Relaxed surfaces of Nb4Sn7O24 (P2/m)

Miller indices refer to the conventional cell with roughly a = 7.5 Å, b = 6.8 Å, c = 9.5 Å, beta = 115.1°. A slab's termination, or an adsorbate's site, needn't be the most stable one. Unless it was free, the lattice is the bulk crystal's, which may come from another functional.

A (010) slab (8 Nb, 48 O and 14 Sn atoms), relaxed in r2SCAN with the first 29 atoms held:
70
Lattice="7.4511 0 0 3.4108 8.6086 0 0 0 27.5919" pbc="T T F"
O 1.183 0.559 12.124
Sn 3.035 1.43 12.124
Sn 6.765 1.45 12.124
O 4.856 2.325 12.124
O 7.313 3.475 12.124
Sn 1.705 4.304 12.124
Sn 5.431 4.304 12.124
O 3.549 5.134 12.124
O 6.006 6.283 12.124
Sn 4.097 7.158 12.124
Sn 7.827 7.178 12.124
O 9.679 8.05 12.124
O 3.726 0 13.444
O 2.33 2.857 13.475
O 8.532 5.752 13.475
O 6.664 1.692 14.117
O 4.198 6.916 14.117
O 5.431 4.304 14.216
Sn 3.726 0 15.488
O 1.903 0.956 15.488
O 4.188 2.038 15.488
Nb 6.033 2.745 15.488
Nb 2.145 2.757 15.488
O 7.985 3.794 15.488
O 2.877 4.815 15.488
Nb 4.829 5.863 15.488
Nb 8.717 5.852 15.488
O 6.674 6.571 15.488
O 8.959 7.652 15.488
O 5.431 4.304 7.459
O 7.547 2.473 7.593
O 3.315 6.136 7.593
O 4.794 1.584 8.282
O 6.068 7.024 8.282
O 2.157 1.121 8.492
O 8.704 7.488 8.492
Nb 6.023 2.89 8.59
Nb 4.839 5.718 8.59
Sn 3.726 0 8.767
O 2.891 3.983 8.768
O 7.971 4.626 8.768
Nb 1.48 2.756 8.954
Nb 9.382 5.853 8.954
O 5.431 4.304 10.01
O 7.109 2.013 10.057
O 3.753 6.595 10.057
O 3.726 0 10.793
O 2.201 2.773 10.87
O 8.661 5.835 10.87
O 6.686 1.686 16.85
O 5.431 4.304 16.757
O 4.176 6.923 16.85
O 3.726 0 17.539
O 2.351 2.879 17.482
O 8.511 5.73 17.482
Sn 5.431 4.304 18.747
Sn 6.779 1.446 18.786
Sn 4.083 7.163 18.786
O 1.136 0.528 18.999
Sn 3.054 1.427 19.009
Sn 1.705 4.304 19.018
Sn 7.808 7.181 19.009
O 9.725 8.081 18.999
O 4.956 2.346 19.066
O 7.237 3.423 19.082
O 3.625 5.185 19.082
O 5.906 6.263 19.066
O 3.726 0 20.187
O 2.344 2.845 20.167
O 8.518 5.764 20.167

A (21-3) slab (16 Nb, 96 O and 28 Sn atoms), relaxed in r2SCAN:
140
Lattice="11.4451 0 0 5.6865 14.289 0 0 0 25.945" pbc="T T F"
O 15.019 13.403 7.337
O 13.695 6.793 7.823
O 8.151 5.875 8.142
O 2.744 1.374 8.184
O 5.637 10.441 8.236
O 11.255 10.512 8.229
O 14.119 10.816 8.176
O 8.454 11.321 8.217
O 5.671 0.875 8.327
O 11.267 0.921 8.26
O 8.4 1.638 8.308
O 11.173 5.778 8.299
Nb 9.598 0.082 8.716
O 8.331 8.666 8.919
Nb 12.488 6.969 9.022
Sn 4.006 9.647 9.028
Nb 9.623 10.074 9.031
Sn 3.974 0.115 9.071
Sn 1.146 2.111 9.102
Sn 9.628 4.802 9.072
Sn 6.741 11.845 9.083
Sn 12.669 11.798 9.065
Nb 6.816 2.052 9.245
Sn 7.122 7.185 9.16
O 5.243 7.94 9.561
O 10.839 3.262 9.71
O 10.807 12.794 9.655
O 5.404 3.235 9.796
O 13.823 8.521 9.806
O 7.928 13.394 9.811
O 13.676 13.421 9.78
O 8.057 3.74 9.873
O 10.901 8.153 9.856
O 16.509 12.858 9.868
O 2.047 3.718 9.954
O 9.611 10.552 10.773
O 3.835 0.935 10.927
O 9.467 0.911 10.936
O 9.526 5.785 10.857
O 12.392 6.203 10.859
O 6.732 6.252 10.887
O 15.335 10.451 10.92
O 12.423 10.927 10.876
O 0.923 1.363 10.966
O 6.718 1.391 11.014
O 3.691 5.671 11
O 6.608 11.065 10.962
Nb 2.207 4.678 11.54
Sn 10.723 2.405 11.64
Sn 4.973 2.498 11.635
Sn 4.965 7.095 11.565
Nb 10.66 7.337 11.563
Sn 13.643 9.461 11.606
Nb 5.13 11.9 11.632
Sn 10.78 11.974 11.641
Sn 7.905 4.713 11.652
Sn 7.879 14.239 11.699
Nb 7.965 0.001 11.9
O 12.099 13.323 12.216
O 3.353 8.035 12.441
O 11.956 8.59 12.424
O 3.31 3.31 12.509
O 9.128 3.347 12.503
O 6.241 3.847 12.471
O 11.986 3.873 12.457
O 9.217 7.974 12.457
O 6.028 8.572 12.476
O 9.099 12.819 12.482
O 14.843 12.781 12.492
O 6.201 13.337 12.513
O 4.953 6.164 13.442
O 10.771 6.201 13.436
O 13.567 10.463 13.432
O 2.125 0.92 13.521
O 8.053 0.939 13.469
O 4.864 1.537 13.488
O 10.728 1.476 13.504
O 13.54 5.638 13.488
O 7.84 5.663 13.474
O 4.925 11.019 13.453
O 10.669 10.981 13.463
O 7.669 10.477 13.729
Nb 6.116 9.509 14.045
Sn 11.889 9.561 14.246
Sn 0.439 0.05 14.339
Sn 6.176 4.798 14.293
Sn 9.108 7.013 14.31
Sn 3.358 7.106 14.305
Sn 8.987 11.826 14.304
Nb 14.638 11.899 14.313
Nb 3.421 2.174 14.382
Sn 9.116 2.416 14.38
Nb 11.874 4.833 14.405
O 10.39 3.84 14.945
O 7.363 8.12 14.931
O 13.158 8.148 14.979
O 4.614 8.6 15.009
O 10.246 8.576 15.018
O 13.159 12.735 14.983
O 15.878 13.349 15.025
O 1.689 3.308 15.086
O 7.349 3.259 15.058
O 4.555 3.726 15.088
O 7.345 12.873 15.069
O 10.157 13.248 15.172
O 12.034 5.793 15.991
O 11.703 0.989 16.139
O 3.181 1.357 16.089
O 6.025 5.771 16.072
O 8.677 6.275 16.149
O 11.84 10.406 16.134
O 14.704 10.942 16.076
O 3.242 6.248 16.235
O 6.092 10.379 16.165
O 8.961 11.005 16.29
O 8.838 1.57 16.384
Nb 7.265 7.459 16.7
Sn 6.959 2.326 16.785
Sn 12.935 7.4 16.843
Nb 1.593 2.542 16.923
Sn 4.453 4.708 16.873
Sn 10.107 9.396 16.874
Sn 7.098 12.002 16.88
Sn 13.027 11.955 16.862
Nb 10.145 13.726 16.914
Sn 15.762 14.153 16.917
O 5.75 0.845 17.026
Nb 4.483 9.428 17.229
O 2.908 3.733 17.646
O 5.682 7.873 17.637
O 8.41 8.636 17.618
O 14.259 8.59 17.684
O 11.313 12.479 17.728
O 8.513 13.288 17.716
O 14.131 13.359 17.709
O 5.93 3.636 17.803
O 11.337 8.137 17.761
O 5.649 12.984 17.769
O 11.831 2.718 18.122
O 4.749 10.396 18.608

A (100) slab (8 Nb, 48 O and 14 Sn atoms), relaxed in r2SCAN with the first 29 atoms held:
70
Lattice="6.7267 0 0 0 9.5096 0 0 0 27.5431" pbc="T T F"
Nb 0 6.422 11.93
O 1.371 1.867 12.041
O 5.356 1.867 12.041
O 1.271 4.755 12.047
Sn 3.363 4.755 12.047
O 5.455 4.755 12.047
Sn 3.363 7.905 12.042
Sn 3.363 1.604 12.052
O 1.371 7.643 12.053
O 5.356 7.643 12.053
Nb 0 3.088 12.164
O 3.363 3.207 13.408
O 3.363 6.305 13.398
O 3.363 9.507 13.355
O 0 3.231 14.135
O 0 6.302 14.142
O 0 9.452 14.176
Nb 0 7.925 15.16
Sn 0 1.583 15.419
O 2.043 1.583 15.419
O 4.683 1.583 15.419
Sn 3.363 3.171 15.437
Sn 3.363 6.338 15.419
O 2.013 7.913 15.369
O 4.714 7.913 15.369
Sn 3.363 9.504 15.402
O 2.013 4.762 15.469
O 4.714 4.762 15.469
Nb 0 4.75 15.679
O 0 0.021 7.116
O 0 3.118 7.278
O 0 6.204 7.41
Nb 0 1.37 8.306
O 2.076 1.566 8.374
O 4.651 1.566 8.374
Nb 0 4.581 8.428
O 2.08 4.698 8.369
O 4.646 4.698 8.369
O 2.083 7.915 8.398
O 4.644 7.915 8.398
Sn 0 7.847 8.556
Sn 3.363 3.143 8.716
Sn 3.363 6.301 8.675
Sn 3.363 9.489 8.736
O 0 0.073 9.675
O 0 3.324 9.885
O 0 6.287 9.936
O 3.363 6.301 10.65
O 3.363 0 10.71
O 3.363 3.192 10.673
O 0 3.233 16.651
O 0 6.414 16.691
O 0 9.436 16.671
O 3.363 6.381 17.422
O 3.363 9.462 17.411
O 3.363 3.187 17.451
Nb 0 0.091 18.606
Nb 0 6.307 18.693
O 1.338 1.286 18.828
O 5.389 1.286 18.828
O 1.333 5.096 18.837
O 5.394 5.096 18.837
Sn 3.363 1.596 18.921
Sn 3.363 4.767 18.934
O 1.226 7.943 18.94
Sn 3.363 7.938 18.907
O 5.501 7.943 18.94
O 3.363 3.181 20.091
O 3.363 6.374 20.132
O 3.363 9.505 20.13

A (110) slab (12 Nb, 72 O and 21 Sn atoms), relaxed in r2SCAN with the first 47 atoms held:
105
Lattice="9.5096 0 0 3.1657 9.526 0 0 0 28.6404" pbc="T T F"
O 4.755 0.898 11.633
O 1.867 0.964 11.708
O 7.643 0.973 11.699
O 7.913 5.681 11.724
O 11.092 5.695 11.667
O 4.762 5.752 11.654
O 3.207 3.339 12.153
O 6.305 3.332 12.16
O 9.507 3.301 12.19
O 3.223 8.019 12.236
O 6.373 8.042 12.212
O 9.444 8.047 12.207
Nb 4.75 7.322 12.931
Sn 1.604 2.379 13.11
Sn 4.755 2.375 13.114
Sn 7.905 2.371 13.118
Sn 11.092 7.138 13.114
Nb 7.925 6.954 13.298
O 9.513 1.449 14.038
O 3.231 6.229 14.021
O 6.302 6.234 14.016
O 9.452 6.257 13.992
O 3.204 1.418 14.068
O 6.302 1.411 14.075
O 1.867 3.777 14.529
O 7.643 3.786 14.52
O 4.762 8.595 14.504
O 4.755 3.852 14.595
O 7.913 8.524 14.574
O 11.092 8.581 14.561
Nb 3.088 4.833 15.413
Sn 0.005 -0.001 15.483
Sn 6.338 9.513 15.496
Sn 9.504 9.501 15.508
Nb 6.422 4.667 15.578
O 7.927 0.919 16.43
O 1.596 0.976 16.417
O 4.755 5.648 16.396
O 4.748 0.905 16.487
O 7.643 5.723 16.462
O 11.376 5.714 16.471
O 3.207 8.089 16.916
O 6.305 8.082 16.923
O 9.567 3.243 16.999
O 3.207 3.266 16.975
O 6.278 3.271 16.97
O 9.507 8.051 16.953
O 8.067 5.365 7.014
O 3.369 2.902 7.299
O 6.281 3.096 7.261
O 3.202 7.801 7.312
O 6.339 7.811 7.281
O 9.563 7.836 7.287
O 9.502 2.784 7.398
Nb 7.959 3.784 7.778
Sn 1.743 2.376 8.316
Sn 4.787 7.212 8.347
Sn 7.956 7.187 8.253
Sn 11.113 7.241 8.348
Nb 4.881 2.444 8.428
O 5.969 1.196 9.207
O 3.279 1.338 9.238
O 6.326 5.975 9.157
O 9.558 6.028 9.207
O 3.19 6.07 9.205
O 7.931 3.829 9.718
O 1.591 3.742 9.802
O 4.783 3.772 9.772
O 5.006 8.532 9.814
O 10.88 8.55 9.81
O 7.883 8.47 9.896
Nb 6.279 9.525 10.735
Sn 3.159 4.775 10.751
Sn 6.343 4.793 10.791
Sn 9.527 4.76 10.777
Nb 9.608 9.458 10.784
Nb 1.579 2.559 17.709
Sn 7.947 2.345 17.907
Sn 4.753 7.101 17.873
Sn 7.896 7.151 17.938
Sn 11.124 7.162 17.932
Nb 4.792 2.198 18.074
O 3.125 1.401 18.713
O 6.299 1.431 18.725
O 9.601 1.417 18.753
O 3.198 6.115 18.816
O 6.307 6.106 18.806
O 9.515 6.167 18.781
O 4.763 8.564 19.204
O 1.609 3.682 19.329
O 4.741 3.662 19.349
O 7.929 3.709 19.393
O 7.676 8.434 19.471
O 11.326 8.44 19.456
Nb 3.23 0.06 20.242
Nb 9.427 0.092 20.214
Sn 3.176 4.778 20.309
Sn 6.352 4.785 20.316
Sn 9.501 4.817 20.293
O 4.124 1.185 21.221
O 1.581 0.061 21.309
O 8.516 1.071 21.316
O 4.761 5.255 21.387
O 11.092 5.265 21.37
O 7.928 5.36 21.361

A (10-1) slab (16 Nb, 96 O and 28 Sn atoms), relaxed in r2SCAN:
140
Lattice="9.2597 0 0 0 13.4534 0 0 0 28.6343" pbc="T T F"
Sn 4.545 3.363 7.519
O 8.357 3.363 8.212
O 8.39 10.09 8.185
O 3.836 0.162 8.322
O 3.836 6.565 8.322
O 5.756 2.022 8.42
O 5.756 4.705 8.42
O 5.804 8.632 8.534
O 5.804 11.549 8.534
O 1.283 1.394 8.714
O 1.283 5.333 8.714
O 1.353 8.089 8.673
O 1.353 12.091 8.673
O 7.592 0.164 8.753
Sn 0.922 3.363 8.838
O 3.043 3.363 8.825
O 7.592 6.562 8.753
Nb 5.694 6.828 8.845
Sn 0.974 10.09 8.774
O 3.005 10.09 8.752
Nb 5.694 13.352 8.845
Nb 2.291 0.028 9.477
Nb 2.291 6.699 9.477
Sn 6.856 10.09 9.482
Sn 6.905 3.363 9.575
O 5.882 0.02 10.702
Sn 8.106 0.011 10.692
O 5.882 6.706 10.702
Sn 8.106 6.716 10.692
O 7.965 2.054 10.834
O 1.254 3.363 10.815
O 7.965 4.673 10.834
O 3.363 7.974 10.787
O 7.953 8.762 10.759
O 1.244 10.09 10.775
Sn 3.337 10.09 10.763
O 7.953 11.418 10.759
O 3.363 12.206 10.787
O 3.324 1.292 10.862
Sn 3.317 3.363 10.911
O 3.324 5.435 10.862
O 5.385 3.363 11.02
O 5.387 10.09 10.978
O 0.865 0.01 11.134
O 0.865 6.717 11.134
Sn 8.919 10.09 12.013
Sn 8.934 3.363 12.097
Nb 4.389 0.009 12.167
Nb 4.389 6.718 12.167
O 8.168 0.004 12.775
O 8.168 6.723 12.775
O 3.356 10.09 12.834
O 5.254 1.376 13.019
O 3.367 3.363 12.95
O 5.254 5.351 13.019
O 5.243 8.1 13.001
O 5.243 12.08 13.001
Sn 5.454 3.363 13.149
Sn 5.437 10.09 13.071
Nb 0.663 6.732 13.188
O 0.76 8.739 13.202
O 0.76 11.441 13.202
Nb 0.663 13.448 13.188
O 0.773 2.017 13.254
O 0.773 4.709 13.254
O 7.462 10.09 13.405
O 2.819 0.001 13.454
O 7.47 3.363 13.478
O 2.819 6.726 13.454
Sn 1.893 10.09 14.268
Sn 1.878 3.363 14.366
O 0.952 -0.001 15.18
O 5.568 3.363 15.229
O 0.952 6.727 15.18
O 5.56 10.09 15.157
Nb 3.107 0.005 15.446
O 3.01 2.012 15.432
O 3.01 4.714 15.432
Nb 3.107 6.721 15.446
O 2.998 8.744 15.38
O 2.998 11.436 15.38
Sn 7.577 10.09 15.486
O 7.788 1.374 15.633
Sn 7.593 3.363 15.563
O 7.788 5.353 15.633
O 7.776 8.103 15.616
O 7.776 12.077 15.616
O 0.403 10.09 15.684
O 0.415 3.363 15.8
O 4.862 6.73 15.859
O 4.862 13.45 15.859
Nb 8.641 6.736 16.467
Sn 4.096 10.09 16.537
Nb 8.641 13.444 16.467
Sn 4.111 3.363 16.621
O 2.905 6.736 17.5
O 2.905 13.444 17.5
O 7.646 10.09 17.614
O 7.644 3.363 17.656
Sn 0.454 10.09 17.723
O 0.407 1.247 17.847
O 0.407 5.479 17.847
O 0.446 8.018 17.773
O 5.065 8.781 17.8
O 2.517 10.09 17.819
O 5.065 11.4 17.8
O 0.446 12.162 17.773
O 5.078 2.035 17.875
Sn 0.433 3.363 17.871
O 2.527 3.363 17.86
O 5.078 4.692 17.875
Sn 4.924 6.737 17.943
O 7.149 6.747 17.932
Sn 4.924 13.443 17.943
O 7.149 13.433 17.932
Sn 6.126 10.09 19.06
Sn 6.174 3.363 19.152
Nb 1.48 6.755 19.157
Nb 1.48 13.425 19.157
Nb 7.336 0.101 19.789
Nb 7.336 6.625 19.789
O 0.727 10.09 19.81
Sn 2.848 10.09 19.796
O 0.765 3.363 19.883
Sn 2.797 3.363 19.86
O 5.439 6.891 19.881
O 2.488 8.12 19.921
O 2.488 12.06 19.921
O 5.439 13.289 19.881
O 2.418 1.363 19.961
O 2.418 5.364 19.961
O 7.227 1.905 20.1
O 7.227 4.822 20.1
O 7.274 8.748 20.214
O 7.274 11.432 20.214
O 9.195 6.889 20.312
O 9.195 13.291 20.312
O 4.64 3.363 20.45
O 4.673 10.09 20.423
Sn 8.486 10.09 21.115

A (001) slab (16 Nb, 96 O and 28 Sn atoms), relaxed in r2SCAN:
140
Lattice="6.7267 0 0 0 14.9021 0 0 0 31.9972" pbc="T T F"
O 1.885 11.29 7.292
O 4.841 11.29 7.292
Sn 0 11.118 7.656
O 3.363 1.244 7.941
O 3.363 8.679 7.85
O 0 1.681 8.405
O 0 9.247 8.413
Sn 3.363 10.559 8.565
Sn 3.363 7.047 8.896
Sn 3.363 2.885 8.982
O 1.419 6.572 8.977
O 5.308 6.572 8.977
O 1.385 14.08 9.008
O 5.342 14.08 9.008
Sn 3.363 14.351 8.959
O 3.363 4.785 9.444
O 0 4.131 9.526
O 0 11.649 9.61
O 3.363 12.347 9.64
Nb 0 2.237 10.018
Nb 0 5.937 10.034
Nb 0 9.58 10.217
O 2.022 9.795 10.193
O 4.704 9.795 10.193
Nb 0 13.583 10.188
O 2.018 2.302 10.353
O 4.709 2.302 10.353
O 3.363 7.297 10.885
O 3.363 14.768 10.929
O 0 0.508 11.19
O 0 7.936 11.162
O 1.288 5.412 11.627
O 5.439 5.412 11.627
Sn 3.363 9.22 11.632
Sn 3.363 5.407 11.663
Sn 3.363 12.848 11.678
O 1.275 12.909 11.691
O 5.452 12.909 11.691
Sn 3.363 1.692 11.807
O 0 10.308 12.222
O 0 2.879 12.335
O 3.363 3.563 12.545
O 3.363 11.015 12.528
O 2.018 8.552 13.095
O 4.708 8.552 13.095
O 2.018 1.046 13.192
O 4.708 1.046 13.192
Nb 0 1.231 13.206
Nb 0 4.802 13.235
Nb 0 8.676 13.241
Nb 0 12.262 13.267
O 3.363 6.016 13.629
O 3.363 13.444 13.676
O 0 6.676 13.921
O 0 14.077 13.995
O 1.374 4.262 14.319
O 5.352 4.262 14.319
O 1.372 11.627 14.306
O 5.354 11.627 14.306
Sn 3.363 7.845 14.513
Sn 3.363 0.344 14.615
Sn 3.363 4.135 14.568
Sn 3.363 11.557 14.56
O 0 1.482 15.025
O 0 8.946 15.034
O 3.363 2.235 15.426
O 3.363 9.68 15.427
O 2.047 7.14 15.949
O 4.679 7.14 15.949
Sn 0 7.119 15.984
Sn 0 14.605 16.013
O 2.047 14.584 16.048
O 4.679 14.584 16.048
O 3.363 4.586 16.571
O 3.363 12.043 16.57
O 0 5.34 16.973
O 0 12.777 16.963
Sn 3.363 2.687 17.429
Sn 3.363 6.478 17.382
Sn 3.363 10.167 17.437
Sn 3.363 13.878 17.485
O 1.374 2.559 17.678
O 5.352 2.559 17.678
O 1.372 10.096 17.691
O 5.354 10.096 17.691
O 0 7.647 18.003
O 0 0.145 18.076
O 3.363 8.28 18.322
O 3.363 0.806 18.369
Nb 0 9.462 18.731
Nb 0 2.02 18.762
Nb 0 5.591 18.791
O 2.018 5.775 18.806
O 4.708 5.775 18.806
Nb 0 13.047 18.756
O 2.018 13.171 18.903
O 4.708 13.171 18.903
O 3.363 3.259 19.452
O 3.363 10.709 19.469
O 0 3.942 19.662
O 0 11.416 19.775
Sn 3.363 5.129 20.19
Sn 3.363 1.415 20.334
O 1.275 8.814 20.306
O 5.452 8.814 20.306
Sn 3.363 8.875 20.319
O 1.288 1.41 20.37
O 5.439 1.41 20.37
Sn 3.363 12.504 20.365
O 0 6.314 20.807
O 0 13.787 20.835
O 3.363 6.956 21.068
O 3.363 14.427 21.113
O 2.018 4.52 21.645
O 4.709 4.52 21.645
Nb 0 8.141 21.81
O 2.022 11.929 21.804
O 4.704 11.929 21.804
Nb 0 12.143 21.78
Nb 0 0.885 21.963
Nb 0 4.585 21.98
O 3.363 9.377 22.357
O 0 10.075 22.387
O 0 2.69 22.472
O 3.363 2.037 22.553
O 1.419 0.25 23.02
O 5.308 0.25 23.02
Sn 3.363 3.937 23.015
Sn 3.363 7.373 23.038
O 1.385 7.644 22.989
O 5.342 7.644 22.989
Sn 3.363 14.677 23.102
Sn 3.363 11.165 23.432
O 0 5.14 23.592
O 0 12.477 23.584
O 3.363 5.578 24.057
O 3.363 13.045 24.147
Sn 0 10.606 24.342
O 1.885 10.434 24.705
O 4.841 10.434 24.705
